Relaxed structures: amorphous Sr0.6P0.4O1.6 on 4H-SiC

The learned potential PET-MAD made the insulator by melting and quenching. DFT then relaxed each cell, the stacks only partly.

A periodic stack with two interfaces, and hydrogen caps where the channel is cut (C120H24O76P16Si120Sr24), relaxed in r2SCAN:
380
Lattice="9.2284 5.328 0 -9.2284 5.328 0 0 0 49.4657" pbc="T T T"
Si -9.199 5.337 0.038
Si -0.025 5.348 0.023
Si -6.167 5.336 0.108
Si -3.046 5.35 0.091
Si -1.529 7.977 0.054
C 1.529 4.426 0.502
C -1.529 9.77 0.537
C -3.069 1.778 0.596
C 3.082 1.787 0.645
C 4.612 4.443 0.551
C -4.603 4.453 0.578
C 3.083 7.11 0.599
C 0.006 1.768 0.652
C -7.689 4.443 0.689
C -1.531 4.446 0.672
C -3.079 7.12 0.66
C 0.004 7.097 0.671
Si 0 1.777 2.518
Si 3.079 1.786 2.516
Si -7.692 4.44 2.538
Si -4.611 4.439 2.502
Si -1.536 4.441 2.529
Si 1.54 4.439 2.469
Si 4.614 4.449 2.452
Si 7.688 4.445 2.482
Si -3.08 7.113 2.524
Si 0.003 7.104 2.527
Si 3.083 7.105 2.474
Si 6.149 7.104 2.472
C -1.538 0.888 3.142
C 1.538 0.888 3.142
C -6.152 3.552 3.142
C -3.076 3.552 3.142
C 0 3.552 3.142
C 3.076 3.552 3.142
C 6.152 3.552 3.142
C -4.614 6.216 3.142
C -1.538 6.216 3.142
C 1.538 6.216 3.142
C 4.614 6.216 3.142
C 0 8.88 3.142
Si -1.538 0.888 5.036
Si 1.538 0.888 5.036
Si -6.152 3.552 5.036
Si -3.076 3.552 5.036
Si 0 3.552 5.036
Si 3.076 3.552 5.036
Si 6.152 3.552 5.036
Si -4.614 6.216 5.036
Si -1.538 6.216 5.036
Si 1.538 6.216 5.036
Si 4.614 6.216 5.036
Si 0 8.88 5.036
C -3.076 1.776 5.666
C 0 1.776 5.666
C 3.076 1.776 5.666
C -7.69 4.44 5.666
C -4.614 4.44 5.666
C -1.538 4.44 5.666
C 1.538 4.44 5.666
C 4.614 4.44 5.666
C 7.69 4.44 5.666
C -3.076 7.104 5.666
C 0 7.104 5.666
C 3.076 7.104 5.666
Si -3.076 1.776 7.554
Si 0 1.776 7.554
Si 3.076 1.776 7.554
Si -7.69 4.44 7.554
Si -4.614 4.44 7.554
Si -1.538 4.44 7.554
Si 1.538 4.44 7.554
Si 4.614 4.44 7.554
Si 7.69 4.44 7.554
Si -3.076 7.104 7.554
Si 0 7.104 7.554
Si 3.076 7.104 7.554
C 0 0 8.178
C -4.614 2.664 8.178
C -1.538 2.664 8.178
C 1.538 2.664 8.178
C 4.614 2.664 8.178
C -6.152 5.328 8.178
C -3.076 5.328 8.178
C 0 5.328 8.178
C 3.076 5.328 8.178
C 6.152 5.328 8.178
C -1.538 7.992 8.178
C 1.538 7.992 8.178
Si 0 0 10.071
Si -4.614 2.664 10.071
Si -1.538 2.664 10.071
Si 1.538 2.664 10.071
Si 4.614 2.664 10.071
Si -6.152 5.328 10.071
Si -3.076 5.328 10.071
Si 0 5.328 10.071
Si 3.076 5.328 10.071
Si 6.152 5.328 10.071
Si -1.538 7.992 10.071
Si 1.538 7.992 10.071
C -3.076 1.776 10.702
C 0 1.776 10.702
C 3.076 1.776 10.702
C -7.69 4.44 10.702
C -4.614 4.44 10.702
C -1.538 4.44 10.702
C 1.538 4.44 10.702
C 4.614 4.44 10.702
C 7.69 4.44 10.702
C -3.076 7.104 10.702
C 0 7.104 10.702
C 3.076 7.104 10.702
H -3.076 1.776 11.772
H 0 1.776 11.772
H 3.076 1.776 11.772
H -7.69 4.44 11.772
H -4.614 4.44 11.772
H -1.538 4.44 11.772
H 1.538 4.44 11.772
H 4.614 4.44 11.772
H 7.69 4.44 11.772
H -3.076 7.104 11.772
H 0 7.104 11.772
H 3.076 7.104 11.772
H -3.076 1.776 15.632
H 0 1.776 15.632
H 3.076 1.776 15.632
H -7.69 4.44 15.632
H -4.614 4.44 15.632
H -1.538 4.44 15.632
H 1.538 4.44 15.632
H 4.614 4.44 15.632
H 7.69 4.44 15.632
H -3.076 7.104 15.632
H 0 7.104 15.632
H 3.076 7.104 15.632
C -3.076 1.776 16.702
C 0 1.776 16.702
C 3.076 1.776 16.702
C -7.69 4.44 16.702
C -4.614 4.44 16.702
C -1.538 4.44 16.702
C 1.538 4.44 16.702
C 4.614 4.44 16.702
C 7.69 4.44 16.702
C -3.076 7.104 16.702
C 0 7.104 16.702
C 3.076 7.104 16.702
Si 0 0 17.333
Si -4.614 2.664 17.333
Si -1.538 2.664 17.333
Si 1.538 2.664 17.333
Si 4.614 2.664 17.333
Si -6.152 5.328 17.333
Si -3.076 5.328 17.333
Si 0 5.328 17.333
Si 3.076 5.328 17.333
Si 6.152 5.328 17.333
Si -1.538 7.992 17.333
Si 1.538 7.992 17.333
C 0 0 19.227
C -4.614 2.664 19.227
C -1.538 2.664 19.227
C 1.538 2.664 19.227
C 4.614 2.664 19.227
C -6.152 5.328 19.227
C -3.076 5.328 19.227
C 0 5.328 19.227
C 3.076 5.328 19.227
C 6.152 5.328 19.227
C -1.538 7.992 19.227
C 1.538 7.992 19.227
Si -3.076 1.776 19.85
Si 0 1.776 19.85
Si 3.076 1.776 19.85
Si -7.69 4.44 19.85
Si -4.614 4.44 19.85
Si -1.538 4.44 19.85
Si 1.538 4.44 19.85
Si 4.614 4.44 19.85
Si 7.69 4.44 19.85
Si -3.076 7.104 19.85
Si 0 7.104 19.85
Si 3.076 7.104 19.85
C -3.076 1.776 21.738
C 0 1.776 21.738
C 3.076 1.776 21.738
C -7.69 4.44 21.738
C -4.614 4.44 21.738
C -1.538 4.44 21.738
C 1.538 4.44 21.738
C 4.614 4.44 21.738
C 7.69 4.44 21.738
C -3.076 7.104 21.738
C 0 7.104 21.738
C 3.076 7.104 21.738
Si -1.538 0.888 22.369
Si 1.538 0.888 22.369
Si -6.152 3.552 22.369
Si -3.076 3.552 22.369
Si 0 3.552 22.369
Si 3.076 3.552 22.369
Si 6.152 3.552 22.369
Si -4.614 6.216 22.369
Si -1.538 6.216 22.369
Si 1.538 6.216 22.369
Si 4.614 6.216 22.369
Si 0 8.88 22.369
C -1.538 0.888 24.262
C 1.538 0.888 24.262
C -6.152 3.552 24.262
C -3.076 3.552 24.262
C 0 3.552 24.262
C 3.076 3.552 24.262
C 6.152 3.552 24.262
C -4.614 6.216 24.262
C -1.538 6.216 24.262
C 1.538 6.216 24.262
C 4.614 6.216 24.262
C 0 8.88 24.262
Si -3.07 1.774 24.837
Si -3.083 7.099 24.837
Si 0.007 1.765 24.927
Si 3.068 1.775 24.928
Si -7.688 4.438 24.93
Si -4.618 4.442 24.889
Si -1.539 4.433 24.882
Si 1.532 4.436 24.919
Si 4.602 4.437 24.902
Si 7.694 4.446 24.894
Si 0.008 7.107 24.896
Si 3.078 7.104 24.886
C -3.089 7.095 26.692
C 6.162 7.094 26.684
C 0.001 1.737 26.834
C 3.062 1.778 26.835
C -4.617 4.442 26.785
C -1.56 4.419 26.773
C 1.51 4.439 26.803
C 7.672 4.44 26.804
C 0.01 7.114 26.797
C 3.106 7.096 26.79
C 1.553 9.744 26.827
C 4.587 4.439 26.874
Si -1.533 2.636 27.323
Si -4.567 2.673 27.312
Si -3.084 5.329 27.313
Si 6.148 5.357 27.337
Si -1.556 7.979 27.272
Si 3.003 5.332 27.428
Si -4.621 7.958 27.36
Si 1.577 7.974 27.416
Si 1.506 2.669 27.543
Si -6.155 5.322 27.538
Si -0.041 5.32 27.476
Si 0.022 10.597 27.56
O -1.772 2.515 29.024
O -4.242 2.615 28.965
O -0.231 5.37 29.03
O -3.091 5.624 29.007
O 6.097 5.677 29.026
O -1.828 7.853 28.952
O 1.414 2.708 29.128
O -6.075 5.32 29.108
O 2.863 5.474 29.114
O 1.751 7.745 29.099
O -4.297 7.866 29.071
O 0.006 10.366 29.136
P -3.062 1.836 29.629
P -3.041 7.053 29.588
P 2.336 6.609 30.102
Sr -0.152 8.45 30.723
Sr -7.292 6.418 30.838
Sr -0.263 3.886 30.909
O 3.514 7.074 30.893
O -3.038 1.759 31.092
O 1.208 6.285 31.055
O -2.868 7.16 31.055
Sr 5.419 4.454 31.309
O 7.64 4.534 32.125
O -0.332 1.443 32.194
O 1.732 3.545 32.224
O 3.874 2.244 32.406
O 0.891 9.913 32.382
P 8.812 5.348 32.772
O -1.566 4.441 32.946
P 3.002 3.339 33.064
O 3.855 4.668 33.063
Sr 3.06 6.994 33.326
Sr -3.449 5.903 33.572
Sr -2.134 2.3 34.226
O 8.574 5.425 34.282
O 2.611 3.108 34.511
Sr 0.356 4.338 34.503
O 4.862 7.014 34.774
O -2.781 4.448 35.396
O -5.851 5.504 35.397
O 2.092 5.95 35.367
O -0.195 6.882 35.45
O -4.047 7.326 35.642
Sr 4.266 4.675 35.79
O -0.119 2.65 36.073
Sr -8.338 5.76 36.147
P 1.09 6.729 36.288
P -5.176 6.518 36.353
Sr -4.873 3.229 36.557
O 1.716 8.045 36.762
O 3.033 2.131 37.031
Sr -2.026 6.165 37.009
O -4.507 5.691 37.485
O 0.712 5.775 37.476
O 4.099 6.376 37.834
Sr 1.081 3.278 38.147
O 5.238 4.169 38.309
O 0.215 0.439 38.6
P 4.312 5.28 38.901
O -0.932 7.78 39.127
O 2.94 4.646 39.248
O -2.6 5.92 39.391
Sr -4.758 7.28 39.483
Sr 1.42 6.831 39.678
O -6.93 6.533 39.797
P 0.819 0.887 39.968
Sr 7.361 4.738 40.022
O 5.002 5.856 40.143
P -1.693 6.889 40.153
O 0.083 2.217 40.327
O -8.69 5.123 41.019
O -0.652 6.165 41.022
O -2.584 7.813 41.029
O 2.214 6.477 41.98
O 7.028 5.828 42.199
Sr 4.677 6.638 42.444
Sr -0.473 2.98 42.587
O -5.371 3.839 42.792
O 1.959 1.925 43.047
P 3.268 2.669 43.155
O -2.938 3.241 43.218
Sr -7.945 4.72 43.369
O 0.592 5.147 43.441
P 1.703 6.208 43.416
Sr -1.438 6.913 43.369
P -4.129 4.13 43.646
P 7.362 5.415 43.648
O -3.728 5.614 43.683
O -1.215 9.356 43.677
O 1.131 7.535 44.014
O -0.873 1.123 44.231
O 2.949 5.818 44.28
O 3.898 2.594 44.536
O 6.033 5.485 44.463
O -4.497 3.704 45.125
O -7.449 5.925 45.778
O -1.741 6.263 45.795
Sr -4.596 6.012 46.018
Sr -2.641 2.083 46.114
Sr 4.523 4.379 46.16
Sr 2.773 7.527 46.187
P -7.654 6.1 47.231
P -1.552 6.254 47.258
O -4.578 2.726 47.747
O 3.035 5.437 47.709
O 6.163 5.399 47.703
O 1.589 2.245 47.778
O -8.932 5.448 47.827
O -0.296 5.529 47.812
O -4.606 7.841 47.769
O -1.339 2.787 47.858
O -6.378 5.408 47.896
O -2.812 5.493 47.872
O -1.566 7.693 47.855
O 1.358 8.111 47.873
Si -4.601 2.669 49.336
Si 3.084 5.375 49.302
Si 6.141 5.368 49.296
Si -1.517 2.689 49.416
Si 4.619 2.667 49.365
Si 1.525 8.017 49.431
Si 1.537 2.62 49.452

A periodic stack with two interfaces, and hydrogen caps where the channel is cut (C120H24O76P16Si120Sr24), relaxed in r2SCAN:
380
Lattice="9.2284 5.328 0 -9.2284 5.328 0 0 0 49.1035" pbc="T T T"
Si 1.536 2.676 0.025
Si -4.61 2.67 0.104
Si 4.599 2.678 0.056
Si -6.152 5.305 0.105
Si 3.062 5.269 0.051
Si 1.554 7.985 0.071
C -0.005 1.757 0.51
C -3.08 1.802 0.632
C 1.51 4.436 0.641
C -1.551 4.456 0.58
C 7.654 4.469 0.631
C -6.16 7.085 0.633
C -3.079 7.124 0.57
C -0.014 7.137 0.572
C 3.075 7.064 0.629
C 1.516 9.768 0.642
C -4.614 4.446 0.661
C 4.591 4.427 0.685
Si -3.074 1.786 2.506
Si -0.004 1.774 2.471
Si -4.602 4.441 2.53
Si -1.543 4.441 2.463
Si 1.528 4.438 2.514
Si 4.612 4.437 2.536
Si 7.683 4.446 2.51
Si -6.153 7.099 2.53
Si -3.072 7.108 2.492
Si -0.006 7.109 2.493
Si 3.077 7.088 2.532
Si 1.528 9.769 2.531
C -1.538 0.888 3.142
C 1.538 0.888 3.142
C -6.152 3.552 3.142
C -3.076 3.552 3.142
C 0 3.552 3.142
C 3.076 3.552 3.142
C 6.152 3.552 3.142
C -4.614 6.216 3.142
C -1.538 6.216 3.142
C 1.538 6.216 3.142
C 4.614 6.216 3.142
C 0 8.88 3.142
Si -1.538 0.888 5.036
Si 1.538 0.888 5.036
Si -6.152 3.552 5.036
Si -3.076 3.552 5.036
Si 0 3.552 5.036
Si 3.076 3.552 5.036
Si 6.152 3.552 5.036
Si -4.614 6.216 5.036
Si -1.538 6.216 5.036
Si 1.538 6.216 5.036
Si 4.614 6.216 5.036
Si 0 8.88 5.036
C -3.076 1.776 5.666
C 0 1.776 5.666
C 3.076 1.776 5.666
C -7.69 4.44 5.666
C -4.614 4.44 5.666
C -1.538 4.44 5.666
C 1.538 4.44 5.666
C 4.614 4.44 5.666
C 7.69 4.44 5.666
C -3.076 7.104 5.666
C 0 7.104 5.666
C 3.076 7.104 5.666
Si -3.076 1.776 7.554
Si 0 1.776 7.554
Si 3.076 1.776 7.554
Si -7.69 4.44 7.554
Si -4.614 4.44 7.554
Si -1.538 4.44 7.554
Si 1.538 4.44 7.554
Si 4.614 4.44 7.554
Si 7.69 4.44 7.554
Si -3.076 7.104 7.554
Si 0 7.104 7.554
Si 3.076 7.104 7.554
C 0 0 8.178
C -4.614 2.664 8.178
C -1.538 2.664 8.178
C 1.538 2.664 8.178
C 4.614 2.664 8.178
C -6.152 5.328 8.178
C -3.076 5.328 8.178
C 0 5.328 8.178
C 3.076 5.328 8.178
C 6.152 5.328 8.178
C -1.538 7.992 8.178
C 1.538 7.992 8.178
Si 0 0 10.071
Si -4.614 2.664 10.071
Si -1.538 2.664 10.071
Si 1.538 2.664 10.071
Si 4.614 2.664 10.071
Si -6.152 5.328 10.071
Si -3.076 5.328 10.071
Si 0 5.328 10.071
Si 3.076 5.328 10.071
Si 6.152 5.328 10.071
Si -1.538 7.992 10.071
Si 1.538 7.992 10.071
C -3.076 1.776 10.702
C 0 1.776 10.702
C 3.076 1.776 10.702
C -7.69 4.44 10.702
C -4.614 4.44 10.702
C -1.538 4.44 10.702
C 1.538 4.44 10.702
C 4.614 4.44 10.702
C 7.69 4.44 10.702
C -3.076 7.104 10.702
C 0 7.104 10.702
C 3.076 7.104 10.702
H -3.076 1.776 11.772
H 0 1.776 11.772
H 3.076 1.776 11.772
H -7.69 4.44 11.772
H -4.614 4.44 11.772
H -1.538 4.44 11.772
H 1.538 4.44 11.772
H 4.614 4.44 11.772
H 7.69 4.44 11.772
H -3.076 7.104 11.772
H 0 7.104 11.772
H 3.076 7.104 11.772
H -3.076 1.776 15.632
H 0 1.776 15.632
H 3.076 1.776 15.632
H -7.69 4.44 15.632
H -4.614 4.44 15.632
H -1.538 4.44 15.632
H 1.538 4.44 15.632
H 4.614 4.44 15.632
H 7.69 4.44 15.632
H -3.076 7.104 15.632
H 0 7.104 15.632
H 3.076 7.104 15.632
C -3.076 1.776 16.702
C 0 1.776 16.702
C 3.076 1.776 16.702
C -7.69 4.44 16.702
C -4.614 4.44 16.702
C -1.538 4.44 16.702
C 1.538 4.44 16.702
C 4.614 4.44 16.702
C 7.69 4.44 16.702
C -3.076 7.104 16.702
C 0 7.104 16.702
C 3.076 7.104 16.702
Si 0 0 17.333
Si -4.614 2.664 17.333
Si -1.538 2.664 17.333
Si 1.538 2.664 17.333
Si 4.614 2.664 17.333
Si -6.152 5.328 17.333
Si -3.076 5.328 17.333
Si 0 5.328 17.333
Si 3.076 5.328 17.333
Si 6.152 5.328 17.333
Si -1.538 7.992 17.333
Si 1.538 7.992 17.333
C 0 0 19.227
C -4.614 2.664 19.227
C -1.538 2.664 19.227
C 1.538 2.664 19.227
C 4.614 2.664 19.227
C -6.152 5.328 19.227
C -3.076 5.328 19.227
C 0 5.328 19.227
C 3.076 5.328 19.227
C 6.152 5.328 19.227
C -1.538 7.992 19.227
C 1.538 7.992 19.227
Si -3.076 1.776 19.85
Si 0 1.776 19.85
Si 3.076 1.776 19.85
Si -7.69 4.44 19.85
Si -4.614 4.44 19.85
Si -1.538 4.44 19.85
Si 1.538 4.44 19.85
Si 4.614 4.44 19.85
Si 7.69 4.44 19.85
Si -3.076 7.104 19.85
Si 0 7.104 19.85
Si 3.076 7.104 19.85
C -3.076 1.776 21.738
C 0 1.776 21.738
C 3.076 1.776 21.738
C -7.69 4.44 21.738
C -4.614 4.44 21.738
C -1.538 4.44 21.738
C 1.538 4.44 21.738
C 4.614 4.44 21.738
C 7.69 4.44 21.738
C -3.076 7.104 21.738
C 0 7.104 21.738
C 3.076 7.104 21.738
Si -1.538 0.888 22.369
Si 1.538 0.888 22.369
Si -6.152 3.552 22.369
Si -3.076 3.552 22.369
Si 0 3.552 22.369
Si 3.076 3.552 22.369
Si 6.152 3.552 22.369
Si -4.614 6.216 22.369
Si -1.538 6.216 22.369
Si 1.538 6.216 22.369
Si 4.614 6.216 22.369
Si 0 8.88 22.369
C -1.538 0.888 24.262
C 1.538 0.888 24.262
C -6.152 3.552 24.262
C -3.076 3.552 24.262
C 0 3.552 24.262
C 3.076 3.552 24.262
C 6.152 3.552 24.262
C -4.614 6.216 24.262
C -1.538 6.216 24.262
C 1.538 6.216 24.262
C 4.614 6.216 24.262
C 0 8.88 24.262
Si 4.621 4.435 24.824
Si 3.071 7.101 24.844
Si -3.065 1.782 24.886
Si 0.002 1.773 24.944
Si -4.606 4.443 24.855
Si 1.526 4.437 24.901
Si -6.153 7.099 24.89
Si -3.07 7.095 24.902
Si -0.005 7.11 24.926
Si -1.533 9.763 24.913
Si 1.533 9.769 24.871
Si -1.523 4.439 24.961
C -7.677 4.437 26.741
C -4.597 4.436 26.709
C 4.638 4.433 26.676
C 3.083 7.087 26.73
C -3.061 1.784 26.805
C 1.543 4.439 26.789
C -6.138 7.096 26.82
C -3.071 7.077 26.79
C 0.004 7.136 26.849
C -1.535 9.753 26.821
C 0.02 1.75 26.854
C -1.494 4.438 26.893
Si -4.609 2.677 27.25
Si 3.094 5.302 27.241
Si -6.131 5.298 27.295
Si 6.168 5.326 27.294
Si -4.584 7.991 27.286
Si 1.567 8.008 27.326
Si 1.546 2.674 27.491
Si -3.07 5.294 27.492
Si -1.58 7.973 27.535
Si 0.018 10.605 27.513
Si -1.499 2.646 27.561
Si 0.052 5.374 27.571
O 3.383 5.214 28.926
O 4.397 8.113 28.94
O 4.656 2.997 28.989
O -6.108 5.025 28.986
O 5.884 5.255 29.003
O 1.921 8.145 29.041
O 1.638 2.754 29.092
O -3.269 5.212 29.067
O 0.295 5.585 29.149
O -1.751 7.903 29.131
O 0.104 10.379 29.102
O -1.561 2.449 29.164
P 4.643 4.47 29.523
P -6.036 3.59 29.588
Sr 0.319 1.505 30.593
Sr -0.039 7.91 30.692
Sr -3.255 2.287 30.85
Sr 1.744 4.564 30.764
Sr -3.462 6.579 30.851
O -5.855 3.583 31.044
O 4.511 4.5 30.987
O 1.92 6.754 32.047
O 7.705 6.186 32.077
O -0.188 3.896 32.187
O -2.75 4.187 32.236
O -1.29 6.218 32.167
O 2.4 2.362 32.271
P -1.383 4.752 32.652
O -1.443 9.083 32.856
O -5.011 6.019 33.009
P 7.444 5.196 33.195
O 5.755 5.32 33.222
O 4.647 3.071 33.315
P -5.826 7.243 33.321
O 3.233 5.086 33.369
P 2.452 6.622 33.446
P 4.611 4.522 33.892
O 3.508 7.537 33.991
O -1.353 4.757 34.212
O 1.357 6.293 34.458
Sr 0.928 3.768 34.59
O 7.914 5.625 34.558
O 2.811 2.012 34.718
Sr -3.835 4.436 34.842
Sr -1.216 7.236 34.829
O 4.695 4.556 35.376
O -3.151 6.401 36.005
O -3.463 2.165 36.479
Sr 3.168 6.548 36.471
O 2.202 4.308 36.698
Sr -4.983 7.777 36.785
Sr -1.076 1.052 36.858
O -0.08 3.378 36.962
O -0.006 7.324 37.001
O 2.145 8.709 37.104
P 1.263 3.603 37.713
P 0.76 8.441 37.733
O -0.057 9.752 37.807
P -3.604 2.504 37.987
O 1.913 2.236 38.056
O -3.791 4.021 38.119
Sr -1.971 5.672 38.244
O 4.332 7.156 38.542
O -2.402 1.94 38.773
O 4.9 3.921 38.825
O 1.135 4.427 39.007
O 1.065 7.999 39.207
O -4.345 6.806 39.315
O -2.121 7.998 39.331
Sr -5.919 3.974 39.472
P -3.599 8.149 39.647
Sr 2.754 2.867 40.285
Sr -0.457 9.723 40.403
Sr 5.114 5.858 40.592
O -1.592 5.046 40.66
Sr 0.315 6.276 40.845
O -4.083 3.142 41.108
O 5.35 3.159 41.132
O -7.387 5.113 41.174
Sr -1.557 2.658 41.369
O 7.136 5.606 41.54
O 0.867 2.026 41.661
Sr -3.541 5.869 41.866
P -7.409 6.261 42.235
O -0.259 8.094 42.181
O -5.993 6.898 42.286
O 3.519 7.172 42.476
P -4.598 2.925 42.581
O -5.167 4.27 43.041
Sr -2.228 8.944 43.263
O -3.386 2.5 43.426
O -7.774 5.753 43.62
Sr 1.606 8.648 43.589
O -3.107 6.755 44.029
Sr -5.337 6.284 44.804
O 3.146 3.416 45.4
O -6.045 3.639 45.478
O 7.446 4.76 45.498
O -0.002 8.413 45.537
Sr -1.568 6.078 45.87
Sr 6.252 6.938 45.855
P -0.862 9.307 46.403
P 3.084 3.533 46.87
P -6.113 3.57 46.949
O -1.623 2.674 47.381
O -3.227 5.443 47.402
O 0.063 5.445 47.426
O -1.598 8.27 47.399
O -0.085 10.279 47.39
O -4.846 2.823 47.506
O 1.831 2.78 47.464
O 4.333 2.781 47.491
O -6.156 5.038 47.515
O 3.062 4.978 47.468
O 5.884 5.405 47.53
O 1.885 8.137 47.513
Si -1.564 2.697 48.962
Si -3.087 5.336 48.985
Si -0.019 5.336 48.994
Si 6.083 5.362 49.083
Si -1.562 8.054 49.097
Si -0.044 10.609 49.071
